Relaxed surfaces of Sr3Sn5O12 (Ia-3d)

Miller indices refer to the conventional cell with roughly a = 13.6 Å. A slab's termination, or an adsorbate's site, needn't be the most stable one. Unless it was free, the lattice is the bulk crystal's, which may come from another functional.

A (110) slab (96 O, 40 Sn and 24 Sr atoms), relaxed in r2SCAN with the first 84 atoms held:
160
Lattice="11.6102 0 0 -3.8701 10.9462 0 0 0 34.153" pbc="T T F"
O 8.261 1.543 12.233
O 5.284 9.403 12.233
O 2.897 2.524 12.44
O -0.962 8.422 12.44
Sr 2.903 0 12.949
Sn 4.838 2.737 12.949
Sr 6.773 5.473 12.949
Sn -2.903 8.21 12.949
O 5.284 0.836 13.458
O -3.349 10.11 13.458
O -0.636 5.38 13.664
O 2.571 5.566 13.664
Sn 8.708 2.052 14.134
Sr 0.968 3.421 14.134
Sr 0.968 7.526 14.134
Sn 4.838 8.894 14.134
O 10.648 1.505 14.204
O 2.897 9.441 14.204
O 5.169 4.087 14.411
O 8.376 6.859 14.411
O 8.376 3.993 14.572
O 5.169 6.953 14.572
O 1.74 1.168 15.112
O 0.195 9.778 15.112
Sn 0 0 15.319
Sn 5.805 0 15.319
Sn -1.935 5.473 15.319
Sn 3.87 5.473 15.319
O 7.545 1.168 15.525
O 6 9.778 15.525
O 2.571 3.993 16.065
O -0.636 6.953 16.065
O -0.636 4.087 16.227
O 2.571 6.859 16.227
O 4.843 1.505 16.433
O -2.908 9.441 16.433
Sn 2.903 2.052 16.504
Sr 6.773 3.421 16.504
Sr 6.773 7.526 16.504
Sn -0.968 8.894 16.504
O 5.169 5.38 16.973
O 8.376 5.566 16.973
O 11.089 0.836 17.18
O 2.456 10.11 17.18
Sr 8.708 0 17.689
Sn -0.968 2.737 17.689
Sr 0.968 5.473 17.689
Sn 2.903 8.21 17.689
O 8.702 2.524 18.198
O 4.843 8.422 18.198
O 2.456 1.543 18.404
O -0.521 9.403 18.404
Sr 4.838 0.684 18.874
O 6 3.142 18.944
Sn 4.838 4.789 18.874
Sn 8.708 6.157 18.874
O 7.545 7.804 18.944
Sr -2.903 10.262 18.874
O 0.195 3.499 19.15
O 1.74 7.447 19.15
O 2.897 4.454 19.312
O -0.962 6.492 19.312
O 7.219 0.707 19.852
O 6.326 10.239 19.852
Sn 1.935 2.737 20.059
Sn 7.74 2.737 20.059
Sn 0 8.21 20.059
Sn 5.805 8.21 20.059
O 8.261 4.766 20.265
O 5.284 6.18 20.265
O 0.973 1.019 20.805
O 0.962 9.928 20.805
O 3.675 1.974 20.967
O -1.74 8.972 20.967
Sn 10.643 0.684 21.244
O 9.48 2.331 21.173
Sr -0.968 4.789 21.244
Sr 2.903 6.157 21.244
O 4.065 8.615 21.173
Sn 2.903 10.262 21.244
O 1.414 3.93 21.713
O 0.521 7.016 21.713
O 6.778 2.949 21.92
O 6.767 7.997 21.92
Sn 10.584 2.75 8.071
Sn 2.961 8.196 8.071
O -1.311 4.688 8.194
O 3.246 6.258 8.194
Sr 8.708 0 8.579
Sr 0.968 5.473 8.556
O 0.869 2.986 8.926
O 1.066 7.961 8.926
Sn 4.751 0.66 9.132
O 7.199 4.015 9.133
O 6.346 6.931 9.133
Sn -2.816 10.286 9.132
Sr 4.949 4.878 9.228
Sr 8.597 6.068 9.228
O 9.496 1.988 9.794
O 3.874 2.378 9.828
O -1.939 8.568 9.828
O 4.049 8.958 9.794
O 6.747 1.026 9.883
O 6.798 9.92 9.883
Sn 1.99 2.628 10.521
Sn 7.73 2.765 10.51
Sn 5.815 8.181 10.51
Sn -0.055 8.318 10.521
O 2.392 4.713 10.58
O -0.457 6.233 10.58
O 1.435 0.66 10.835
O 0.5 10.286 10.835
O 8.751 4.453 11.519
O 4.794 6.493 11.519
Sr 10.699 0.72 11.632
Sr 2.846 10.226 11.632
O 6.113 3.475 11.719
Sn -0.944 4.752 11.729
Sn 2.879 6.194 11.729
O 7.432 7.471 11.719
O 0.203 3.154 11.822
O 1.732 7.792 11.822
Sr 2.903 0 22.338
Sn 4.874 2.664 22.411
Sn 8.672 8.283 22.411
Sr 6.773 5.473 22.625
O 4.428 4.553 22.672
O 9.117 6.393 22.672
O 7.124 0.001 23.009
O 10.291 -0.001 23.009
O -0.809 4.398 23.571
O 2.744 6.548 23.571
O 4.543 1.28 23.695
O 1.627 1.453 23.711
Sr 8.727 2.06 23.744
Sr 4.818 8.886 23.744
O 0.308 9.493 23.711
O -2.608 9.666 23.695
Sn 0.802 3.235 23.759
Sn 1.133 7.711 23.759
O 8.117 4.367 24.611
Sn 3.888 5.203 24.558
Sn -1.953 5.743 24.558
O 5.428 6.579 24.611
Sn 0.076 0.126 24.747
Sn 1.859 10.82 24.747
O -0.648 2.035 24.785
O 2.583 8.911 24.785
O 2.216 4.07 24.915
O -0.281 6.876 24.915
O 6.949 1.49 25.289
O 6.596 9.456 25.289
O 4.916 3.75 25.455
O 8.629 7.196 25.455
Sr 3.074 1.809 25.879
Sr -1.138 9.137 25.879
O 1.36 0.085 26.217
Sn 6.819 3.354 26.215
Sn 6.727 7.592 26.215
O 0.575 10.861 26.217

A (110) slab (96 O, 40 Sn and 24 Sr atoms), relaxed in r2SCAN with the first 90 atoms held:
160
Lattice="11.6102 0 0 -3.8701 10.9462 0 0 0 34.3594" pbc="T T F"
O 0.195 3.142 11.9
O 1.74 7.804 11.9
Sr 10.643 0.684 11.97
Sn -0.968 4.789 11.97
Sn 2.903 6.157 11.97
Sr 2.903 10.262 11.97
O 8.261 1.543 12.44
O 5.284 9.403 12.44
O 2.897 2.524 12.646
O -0.962 8.422 12.646
Sr 2.903 0 13.155
Sn 4.838 2.737 13.155
Sr 6.773 5.473 13.155
Sn -2.903 8.21 13.155
O 5.284 0.836 13.664
O -3.349 10.11 13.664
O -0.636 5.38 13.87
O 2.571 5.566 13.87
Sn 8.708 2.052 14.34
Sr 0.968 3.421 14.34
Sr 0.968 7.526 14.34
Sn 4.838 8.894 14.34
O 10.648 1.505 14.411
O 2.897 9.441 14.411
O 5.169 4.087 14.617
O 8.376 6.859 14.617
O 8.376 3.993 14.779
O 5.169 6.953 14.779
O 1.74 1.168 15.319
O 0.195 9.778 15.319
Sn 0 0 15.525
Sn 5.805 0 15.525
Sn -1.935 5.473 15.525
Sn 3.87 5.473 15.525
O 7.545 1.168 15.731
O 6 9.778 15.731
O 2.571 3.993 16.272
O -0.636 6.953 16.272
O -0.636 4.087 16.433
O 2.571 6.859 16.433
O 4.843 1.505 16.64
O -2.908 9.441 16.64
Sn 2.903 2.052 16.71
Sr 6.773 3.421 16.71
Sr 6.773 7.526 16.71
Sn -0.968 8.894 16.71
O 5.169 5.38 17.18
O 8.376 5.566 17.18
O 11.089 0.836 17.386
O 2.456 10.11 17.386
Sr 8.708 0 17.895
Sn -0.968 2.737 17.895
Sr 0.968 5.473 17.895
Sn 2.903 8.21 17.895
O 8.702 2.524 18.404
O 4.843 8.422 18.404
O 2.456 1.543 18.61
O -0.521 9.403 18.61
Sr 4.838 0.684 19.08
Sn 4.838 4.789 19.08
Sn 8.708 6.157 19.08
Sr -2.903 10.262 19.08
O 6 3.142 19.15
O 7.545 7.804 19.15
O 0.195 3.499 19.357
O 1.74 7.447 19.357
O 2.897 4.454 19.519
O -0.962 6.492 19.519
O 7.219 0.707 20.059
O 6.326 10.239 20.059
Sn 1.935 2.737 20.265
Sn 7.74 2.737 20.265
Sn 0 8.21 20.265
Sn 5.805 8.21 20.265
O 8.261 4.766 20.471
O 5.284 6.18 20.471
O 0.973 1.019 21.011
O 0.962 9.928 21.011
O 3.675 1.974 21.173
O -1.74 8.972 21.173
Sn 10.643 0.684 21.45
O 9.48 2.331 21.379
Sr -0.968 4.789 21.45
Sr 2.903 6.157 21.45
O 4.065 8.615 21.379
Sn 2.903 10.262 21.45
O 1.414 3.93 21.92
O 0.521 7.016 21.92
O 6.778 2.949 22.126
O 6.767 7.997 22.126
O 10.175 1.33 7.357
O -1.304 4.692 8.314
Sn 2.949 8.214 8.348
O 3.252 6.274 8.428
Sn 10.585 2.794 8.491
Sr 8.765 0.029 8.68
Sr 0.987 5.491 8.749
O 0.91 2.969 9.064
O 1.012 7.968 9.074
O 7.237 4.033 9.346
O 6.354 6.925 9.346
Sn 4.794 0.649 9.38
Sr 4.967 4.875 9.425
Sr 8.606 6.101 9.413
Sn -2.844 10.301 9.369
O 3.862 2.365 10.029
O 4.035 8.942 10.033
O 9.529 2.039 10.089
O -1.943 8.576 10.057
O 6.806 9.92 10.144
O 6.751 1.047 10.151
Sn 1.979 2.622 10.723
Sn 7.72 2.777 10.734
Sn 5.814 8.185 10.71
Sn -0.047 8.326 10.716
O 2.402 4.703 10.783
O -0.488 6.228 10.764
O 1.402 0.677 11.071
O 0.527 10.286 11.065
O 4.807 6.476 11.742
O 8.737 4.465 11.757
O 6.103 3.485 11.923
O 7.425 7.472 11.935
Sr 2.88 0.028 22.532
Sn 8.668 8.253 22.591
O 4.362 4.612 22.718
Sr 6.779 5.375 22.687
Sn 4.703 2.652 22.799
O 9.117 6.362 22.962
O 6.195 10.636 23.095
O 5.065 0.813 23.237
O 3.447 10.647 23.273
O -0.099 1.679 23.472
Sr 8.593 1.887 23.729
O 2.829 6.646 23.747
O 2.803 2.156 23.834
Sn 1.092 3.256 23.769
O -0.678 4.3 23.923
Sn 1.101 7.641 23.934
Sr 4.711 8.639 23.924
O 0.162 9.353 23.877
O -2.667 9.663 23.926
Sn 3.876 5.154 24.623
O 8.189 4.166 24.81
Sn -1.896 5.615 24.798
Sn 1.826 10.738 24.844
Sn 7.425 10.803 24.828
O 5.469 6.333 24.878
O 5.049 3.451 25.006
O 2.419 8.843 25.119
O -0.27 6.839 25.15
O 2.174 4.291 25.281
O 6.568 8.96 25.429
O 6.952 1.345 25.498
O 8.701 6.954 25.861
Sr -1.182 9.001 25.87
O 4.181 0.024 26.156
Sr 3.314 2.135 26.166
Sn 6.812 3.278 26.215
Sn 6.699 7.226 26.475

A (100) slab (96 O, 40 Sn and 24 Sr atoms), relaxed in r2SCAN with the first 64 atoms held:
160
Lattice="13.4063 0 0 0 13.4063 0 0 0 28.0865" pbc="T T F"
Sn 0 0 11.725
Sn 6.703 0 11.725
Sn 3.352 1.676 11.725
Sr 10.055 1.676 11.725
Sr 3.352 5.027 11.725
Sn 10.055 5.027 11.725
Sn 0 6.703 11.725
Sn 6.703 6.703 11.725
Sn 3.352 8.379 11.725
Sr 10.055 8.379 11.725
Sr 3.352 11.731 11.725
Sn 10.055 11.731 11.725
O 7.377 1.958 12.107
O 6.029 4.745 12.107
O 12.733 8.661 12.107
O 0.674 11.448 12.107
O 4.745 0.382 12.399
O 8.661 6.321 12.399
O 1.958 7.085 12.399
O 11.448 13.024 12.399
O 2.678 2.97 13.119
O 10.728 3.733 13.119
O 4.025 9.673 13.119
O 9.381 10.437 13.119
Sr 0 3.352 13.401
Sn 6.703 3.352 13.401
Sn 0 10.055 13.401
Sr 6.703 10.055 13.401
O 0.382 0.674 13.683
O 13.024 6.029 13.683
O 6.321 7.377 13.683
O 7.085 12.733 13.683
O 9.673 1.394 14.403
O 3.733 5.31 14.403
O 10.437 8.097 14.403
O 2.97 12.013 14.403
O 5.31 2.678 14.695
O 8.097 4.025 14.695
O 1.394 9.381 14.695
O 12.013 10.728 14.695
Sn 1.676 0 15.077
Sr 5.027 0 15.077
Sn 8.379 0 15.077
Sr 11.731 0 15.077
Sn 3.352 3.352 15.077
Sn 10.055 3.352 15.077
Sr 1.676 6.703 15.077
Sn 5.027 6.703 15.077
Sr 8.379 6.703 15.077
Sn 11.731 6.703 15.077
Sn 3.352 10.055 15.077
Sn 10.055 10.055 15.077
O 12.013 2.678 15.459
O 1.394 4.025 15.459
O 8.097 9.381 15.459
O 5.31 10.728 15.459
O 2.97 1.394 15.751
O 10.437 5.31 15.751
O 3.733 8.097 15.751
O 9.673 12.013 15.751
O 7.085 0.674 16.47
O 6.321 6.029 16.47
O 13.024 7.377 16.47
O 0.382 12.733 16.47
O 8.361 2.541 8.064
O 5.046 4.162 8.064
O 11.749 9.244 8.064
O 1.658 10.866 8.064
Sn 11.907 0.08 8.178
O 3.724 1.345 8.158
O 9.682 5.359 8.158
Sn 1.499 6.623 8.178
Sn 8.203 6.784 8.178
O 2.979 8.048 8.158
O 10.427 12.062 8.158
Sn 5.204 13.326 8.178
Sr 8.503 0.12 8.535
Sr 4.903 6.583 8.535
Sr 11.606 6.823 8.535
Sr 1.8 13.286 8.535
Sn 3.392 3.309 8.621
Sn 10.014 3.394 8.621
Sn 3.311 10.013 8.621
Sn 10.095 10.097 8.621
O 1.465 2.618 8.874
O 11.941 4.085 8.874
O 5.238 9.321 8.874
O 8.169 10.788 8.874
O 10.656 1.438 9.16
O 2.751 5.265 9.16
O 9.454 8.141 9.16
O 3.953 11.968 9.16
Sr 6.703 3.352 9.715
Sr 0 10.055 9.715
O 6.335 0.626 9.816
O 7.071 6.077 9.816
O 0.368 7.329 9.816
O 13.038 12.781 9.816
Sn 0 3.352 9.964
Sn 6.703 10.055 9.964
O 4.101 3.016 10.524
O 9.305 3.687 10.524
O 2.602 9.719 10.524
O 10.805 10.39 10.524
O 1.993 0.371 11.11
O 11.413 6.332 11.11
O 4.71 7.074 11.11
O 8.697 13.035 11.11
O 12.836 1.997 11.337
O 0.57 4.707 11.337
O 7.273 8.7 11.337
O 6.133 11.41 11.337
Sn 0 3.352 16.72
Sn 6.703 10.055 16.72
Sr 6.703 3.352 16.827
Sr 0 10.055 16.827
O 9.441 2.909 16.977
O 3.966 3.794 16.977
O 10.669 9.612 16.977
O 2.737 10.497 16.977
O 11.483 0.38 17.589
O 1.924 6.323 17.589
O 8.627 7.083 17.589
O 4.78 13.026 17.589
O 0.786 1.936 17.772
O 12.62 4.768 17.772
O 5.917 8.639 17.772
O 7.49 11.471 17.772
Sr 3.334 1.654 18.375
Sn 10.26 1.703 18.432
Sn 3.147 5 18.432
Sr 10.072 5.049 18.375
Sr 3.369 8.357 18.375
Sn 9.85 8.407 18.432
Sn 3.556 11.703 18.432
Sr 10.038 11.752 18.375
Sn 0.053 0.004 18.483
Sn 6.65 6.707 18.483
Sn 13.353 6.699 18.483
Sn 6.756 13.402 18.483
O 8.787 0.459 18.848
O 6.095 2.003 18.817
O 7.312 4.7 18.817
O 4.619 6.244 18.848
O 11.322 7.162 18.848
O 0.608 8.706 18.817
O 12.798 11.403 18.817
O 2.084 12.947 18.848
O 10.807 3.119 19.599
O 2.6 3.584 19.599
O 9.303 9.822 19.599
O 4.104 10.287 19.599
O 12.974 0.931 20.084
Sr 0 3.352 20.144
O 0.432 5.773 20.084
O 7.135 7.634 20.084
Sr 6.703 10.055 20.144
O 6.271 12.476 20.084
Sn 6.703 3.352 20.229
Sn 0 10.055 20.229

A (211) slab (96 O, 40 Sn and 24 Sr atoms), relaxed in r2SCAN with the first 64 atoms held:
160
Lattice="11.6102 0 0 0 18.9594 0 0 0 27.0124" pbc="T T F"
O 2.456 11.134 11.295
O 4.843 13.105 11.258
O 10.648 15.334 11.258
O 8.261 17.305 11.295
O 9.48 0.908 11.726
O 3.675 8.572 11.726
Sr 2.903 3.555 11.805
Sr 8.708 5.925 11.805
Sn 2.903 13.035 11.805
Sn 8.708 15.404 11.805
O 3.675 1.115 12.084
O 9.48 8.365 12.084
O 8.702 11.341 12.276
O 2.897 17.098 12.276
Sn 1.935 0 12.489
Sn 7.74 0 12.489
Sn 10.643 2.37 12.489
Sn 4.838 7.11 12.489
Sn 1.935 9.48 12.489
Sn 7.74 9.48 12.489
Sn 10.643 11.85 12.489
Sn 4.838 16.589 12.489
O 0.973 1.861 12.701
O 6.778 7.619 12.701
O 6 10.594 12.894
O 0.195 17.845 12.894
Sn 6.773 3.555 13.173
Sn 0.968 5.925 13.173
Sr 6.773 13.035 13.173
Sr 0.968 15.404 13.173
O 0.195 10.388 13.252
O 6 18.051 13.252
O 7.219 1.655 13.683
O 4.832 3.625 13.72
O 10.637 5.854 13.72
O 1.414 7.825 13.683
O 2.571 13.473 13.746
O 8.376 14.966 13.746
O 10.974 13.311 13.839
O 5.169 15.128 13.839
O 2.13 4.533 14.058
O 7.935 4.946 14.058
O 2.897 10.226 14.207
O 8.702 18.213 14.207
O 10.196 2.879 14.389
O 4.391 6.601 14.389
O 2.456 0.206 14.519
Sr 4.838 1.185 14.541
Sr 10.643 8.295 14.541
O 8.261 9.273 14.519
Sn 4.838 10.665 14.541
Sn 10.643 17.774 14.541
O 5.169 12.565 15.132
O 10.974 15.874 15.132
Sr 0.968 2.37 15.226
Sn 3.87 4.74 15.226
Sn 9.675 4.74 15.226
Sr 6.773 7.11 15.226
Sr 0.968 11.85 15.226
Sn 3.87 14.22 15.226
Sn 9.675 14.22 15.226
Sr 6.773 16.589 15.226
O 8.376 12.565 15.319
O 2.571 15.874 15.319
Sn 2.983 13.127 7.696
Sn 8.789 15.312 7.696
O 3.205 11.319 8.43
O 1.067 13.198 8.392
O 6.872 15.241 8.392
O 9.01 17.12 8.43
O 9.79 13.963 8.81
O 3.985 14.476 8.81
Sn 1.082 1.341 9.015
Sn 6.887 8.138 9.015
O 6.381 12.312 9.091
O 0.576 16.127 9.091
O 10.696 1.223 9.181
O 4.891 8.256 9.181
Sr 0.942 10.947 9.233
Sr 6.747 17.492 9.233
O 10.319 9.89 9.257
O 4.514 18.549 9.257
Sr 8.628 11.774 9.605
Sr 2.823 16.665 9.605
Sn 5.817 14.094 9.674
Sn 0.012 14.345 9.674
Sr 8.719 2.258 9.785
Sn 0.045 4.678 9.773
Sn 5.85 4.802 9.773
Sr 2.913 7.222 9.785
O 1.298 3.039 10.099
O 7.104 6.441 10.099
Sr 4.902 10.641 10.069
Sr 10.707 17.798 10.069
O 4.679 2.969 10.169
O 10.485 6.51 10.169
Sn 4.802 1.068 10.432
Sn 10.607 8.412 10.432
O 7.267 9.604 10.526
O 1.462 18.835 10.526
O 11.128 12.432 10.7
O 5.323 16.007 10.7
O 6.799 0.721 10.795
O 0.994 8.759 10.795
O 7.524 14.063 11.052
O 1.719 14.376 11.052
O 10.243 3.808 11.199
O 4.438 5.672 11.199
O 7.164 3.916 11.293
O 1.359 5.563 11.293
O 11.152 0.31 15.661
O 5.347 9.17 15.661
Sn 8.702 10.692 15.9
Sn 2.897 17.747 15.9
O 3.34 2.933 15.999
O 9.145 6.546 15.999
Sr 8.689 1.175 16.088
Sr 2.884 8.305 16.088
O 10.594 10.199 16.15
O 4.789 18.24 16.15
O 11.475 4.423 16.187
O 5.67 5.056 16.187
O 10.99 13.471 16.502
O 5.185 14.968 16.502
O 8.589 3.607 16.606
O 2.784 5.873 16.606
O 2.611 13.221 16.557
O 8.416 15.218 16.557
O 6.372 1.844 16.789
O 0.567 7.636 16.789
O 1.679 10.345 17.159
Sr 6.566 13.217 17.184
Sr 0.761 15.222 17.184
O 7.485 18.094 17.159
O 7.401 10.75 17.344
O 1.596 17.689 17.344
Sn 6.663 3.779 17.385
Sn 0.858 5.7 17.385
O 1.178 1.692 17.687
O 6.983 7.788 17.687
Sn 5.801 9.5 17.652
O 4.81 11.277 17.738
O 10.616 17.162 17.738
Sn 11.606 18.939 17.652
Sn 5.701 0.176 17.849
Sn 11.506 9.304 17.849
Sn 3.081 2.753 18.004
Sn 8.886 6.727 18.004
O 10.075 1.079 18.198
O 4.27 8.401 18.198
Sn 2.854 11.842 18.17
Sn 8.659 16.597 18.17
O 3.882 0.969 18.377
O 9.687 8.511 18.377
O 4.867 3.754 18.491
O 10.672 5.726 18.491
Sr 10.871 3.252 18.563
O 1.686 4.213 18.57
O 7.491 5.267 18.57
Sr 5.066 6.228 18.563
